Relaxed surfaces of VCrO4H2 (C2/m)

Miller indices refer to the conventional cell with roughly a = 9.2 Å, b = 3.0 Å, c = 5.2 Å, beta = 100.8°. A slab's termination, or an adsorbate's site, needn't be the most stable one. Unless it was free, the lattice is the bulk crystal's, which may come from another functional.

A (100) slab (12 Cr, 24 H, 48 O and 12 V atoms), relaxed in r2SCAN+rVV10:
96
Lattice="5.9078 0 0 0.0011 10.514 0 0 0 27.7712" pbc="T T F"
H 2.96 3.243 7.37
H 5.904 3.25 7.369
H 0.007 8.5 7.37
H 2.951 8.507 7.369
O 0.007 3.452 8.309
O 2.949 3.451 8.308
O 2.962 8.709 8.309
O 5.904 8.708 8.308
O 1.479 0.932 8.402
O 4.434 6.189 8.402
O 4.43 0.98 8.459
O 1.476 6.237 8.459
V 2.957 0.051 9.338
V 5.906 0.054 9.333
V 0.004 5.308 9.338
V 2.953 5.311 9.333
Cr 1.478 2.595 9.407
Cr 4.432 2.653 9.416
Cr 1.479 7.909 9.416
Cr 4.432 7.852 9.407
O 1.478 4.34 10.297
O 4.431 4.387 10.348
O 1.478 9.644 10.348
O 4.433 9.597 10.297
O 2.961 1.82 10.449
O 5.903 1.819 10.439
O 0.008 7.077 10.449
O 2.949 7.076 10.439
H 0 1.858 11.484
H 2.956 1.877 11.48
H 0.002 7.134 11.48
H 2.955 7.115 11.484
H 1.475 4.4 11.798
H 4.436 4.422 11.79
H 1.483 9.679 11.79
H 4.429 9.657 11.798
O 1.471 4.462 12.828
O 4.44 4.464 12.837
O 1.487 9.721 12.837
O 4.425 9.719 12.828
O 0.003 1.901 12.904
O 2.953 1.943 12.947
O 2.958 7.158 12.904
O 5.907 7.2 12.947
V 1.482 1.006 13.889
V 4.428 1.01 13.882
Cr 5.908 3.609 13.883
Cr 2.957 3.663 13.888
V 1.475 6.267 13.882
V 4.437 6.263 13.889
Cr 0.004 8.92 13.888
Cr 2.954 8.866 13.883
O 2.957 0.073 14.824
O 0.004 5.33 14.824
O 5.907 0.115 14.867
O 1.486 2.811 14.944
O 4.424 2.808 14.934
O 2.954 5.372 14.867
O 1.471 8.065 14.934
O 4.44 8.068 14.944
H 1.482 2.873 15.974
H 4.429 2.85 15.981
H 1.475 8.107 15.981
H 4.436 8.13 15.974
H 2.955 0.138 16.291
H 0.002 0.157 16.287
H 0.001 5.395 16.291
H 2.957 5.414 16.287
O 0.007 0.197 17.332
O 2.949 0.195 17.322
O 2.962 5.454 17.332
O 5.904 5.452 17.322
O 4.433 2.886 17.423
O 1.48 8.143 17.423
O 1.478 2.932 17.475
O 4.433 8.19 17.475
V 0.004 1.962 18.438
V 2.953 1.965 18.433
Cr 4.432 4.62 18.355
Cr 1.479 4.678 18.365
V 2.959 7.219 18.438
V 5.908 7.222 18.433
Cr 1.479 9.877 18.355
Cr 4.433 9.935 18.365
O 1.481 1.036 19.312
O 4.435 6.293 19.312
O 4.431 1.084 19.37
O 1.478 6.341 19.37
O 0.007 3.822 19.463
O 2.95 3.821 19.462
O 2.962 9.079 19.463
O 5.904 9.078 19.462
H 2.961 4.022 20.402
H 5.905 4.029 20.401
H 0.007 9.279 20.402
H 2.951 9.286 20.401
